Relaxed structures from a DFT study of the aqueous oxidation of the Si-Si bond of Si(SiH3)(NH2)(OH)-SiH3 (a cluster model of silicon with nitrogen) by peracetic acid; 3 further explicit waters, multistep oxidation

They can include metastable forms and fragments. Learned potentials proposed many of the starting structures.

The reactants' complex (2 C, 19 H, 1 N, 7 O and 3 Si atoms, singlet), relaxed in B3LYP-D4 in a continuum of water:
32
pbc="F F F"
N -1.156 0.996 0.248
Si -1.338 -0.773 -0.331
O 0.042 -1.117 -1.065
Si -3.211 -0.731 -1.764
Si -1.729 -2.009 1.641
O 2.188 -0.163 -0.263
O 2.492 -0.809 0.976
C 1.948 -0.21 2.059
C 2.415 -0.873 3.318
O 1.194 0.741 1.992
O 0.326 0.168 -3.416
O 2.17 2.618 -0.569
O -0.23 2.493 -1.974
H -0.36 1.071 0.906
H -1.983 1.384 0.719
H 1.27 -0.61 -0.58
H -4.437 -0.342 -1.015
H -3.419 -2.089 -2.334
H -3.008 0.229 -2.88
H -2.102 -3.402 1.278
H -0.506 -2.051 2.486
H -2.839 -1.416 2.435
H -0.921 1.621 -0.564
H 3.104 -0.18 3.828
H 2.932 -1.819 3.119
H 1.547 -1.037 3.971
H 0.217 -0.387 -2.595
H -0.361 -0.141 -4.025
H 2.958 2.804 -1.102
H 2.226 1.658 -0.363
H 0.646 2.636 -1.545
H -0.073 1.739 -2.588

The products' complex (2 C, 19 H, 1 N, 7 O and 3 Si atoms, singlet), relaxed in B3LYP-D4 in a continuum of water:
32
pbc="F F F"
N -1.118 0.798 2.562
Si -0.865 -0.251 0.934
O -1.787 -1.466 1.576
Si -1.848 1.366 -0.458
Si 2.141 -1.139 1.245
O 0.758 -0.26 1.234
O -0.518 -1.204 -0.712
C -1.049 -2.278 -1.223
C -0.581 -2.623 -2.611
O -1.877 -2.975 -0.614
O 2.067 2.425 -0.463
O 1.564 0.159 -1.952
O 0.471 3.079 1.689
H -2.098 1.019 2.764
H -0.743 0.32 3.388
H -1.969 -2.183 0.919
H -2.5 2.474 0.293
H -2.898 0.704 -1.281
H -0.864 1.97 -1.393
H 2.095 -2.24 0.254
H 2.34 -1.721 2.596
H 3.275 -0.238 0.934
H 0.792 -0.344 -1.608
H 0.506 -2.798 -2.592
H -1.094 -3.514 -2.991
H -0.761 -1.768 -3.281
H 1.865 1.607 -0.98
H 2.971 2.294 -0.14
H -0.603 1.69 2.454
H 1.323 0.4 -2.859
H -0.017 3.867 1.409
H 1.021 2.829 0.906

An intermediate (2 C, 19 H, 1 N, 7 O and 3 Si atoms, singlet), relaxed in B3LYP-D4 in a continuum of water:
32
pbc="F F F"
N -1.312 0.384 2.917
Si -1.069 -0.345 0.998
O -0.823 1.268 0.596
Si -3.234 -1.306 1.037
Si 0.797 -1.623 1.687
O -1.022 -0.97 -0.71
O 0.317 -0.816 -1.249
C 0.589 -1.689 -2.235
C 1.967 -1.443 -2.778
O -0.196 -2.528 -2.628
O 2.1 2.222 -1.683
O -0.625 2.034 -2.013
O 1.679 2.316 1.048
H -2.094 1.046 2.967
H -1.492 -0.342 3.618
H 0.749 1.989 0.993
H -4.063 -0.746 2.141
H -3.132 -2.775 1.262
H -3.971 -1.093 -0.237
H 0.698 -1.993 3.128
H 2.074 -0.874 1.524
H 0.908 -2.885 0.908
H -0.965 2.931 -2.148
H 2.619 -0.968 -2.033
H 2.396 -2.396 -3.116
H 1.876 -0.771 -3.647
H 0.36 2.131 -2.001
H 2.516 1.37 -1.885
H -0.484 0.9 3.235
H -0.823 1.488 -0.371
H 2.051 2.256 -0.696
H 1.609 3.228 1.369

A reactant or product on its own (9 H, 1 N, 2 O and 3 Si atoms, singlet), relaxed in B3LYP-D4 in a continuum of water:
15
pbc="F F F"
N -1.651 0.006 -1.581
Si -0.539 -0.456 -0.37
O -0.44 -2.106 -0.337
Si -1.046 0.131 1.844
O 0.884 0.241 -0.802
Si 2.395 0.728 -0.369
H -2.597 -0.373 -1.566
H -1.654 0.966 -1.921
H -0.382 -2.58 -1.182
H -2.379 -0.407 2.231
H -1.088 1.612 1.982
H -0.038 -0.392 2.806
H 3.35 -0.393 -0.539
H 2.397 1.167 1.048
H 2.789 1.856 -1.244
